Relaxed crystal structures

In2SnS4 (Pnma), relaxed in r2SCAN+rVV10:
{"group": "Pnma", "cell": {"a": 11.566, "b": 3.839, "c": 13.875}, "sites": [["Sn", "4c", 0.7863, 0.25, 0.6622], ["In", "4c", 0.4144, 0.25, 0.1036], ["In", "4c", 0.4415, 0.25, 0.6036], ["S", "4c", 0.2036, 0.25, 0.1652], ["S", "4c", 0.1242, 0.25, 0.4697], ["S", "4c", 0.5163, 0.25, 0.7871], ["S", "4c", 0.4078, 0.25, 0.4223]]}

In2GeS4 (Imma), relaxed in r2SCAN+rVV10:
{"group": "Imma", "cell": {"a": 7.906, "b": 7.554, "c": 10.759}, "sites": [["Ge", "4a", 0, 0, 0], ["In", "4d", 0.25, 0.25, 0.75], ["In", "4e", 0, 0.25, 0.3893], ["S", "8h", 0, 0.9854, 0.2481], ["S", "8i", 0.2353, 0.25, 0.9912]]}

HgIn2S4 (R3m), relaxed in r2SCAN+rVV10:
{"group": "R3m", "cell": {"a": 7.744, "c": 18.786}, "sites": [["Hg", "3a", 0, 0, 0], ["Hg", "3a", 0, 0, 0.3839], ["In", "3a", 0, 0, 0.6193], ["In", "9b", 0.5045, 0.4955, 0.4988], ["S", "3a", 0, 0, 0.2438], ["S", "3a", 0, 0, 0.7548], ["S", "9b", 0.1544, 0.8456, 0.088], ["S", "9b", 0.843, 0.157, 0.9095]]}
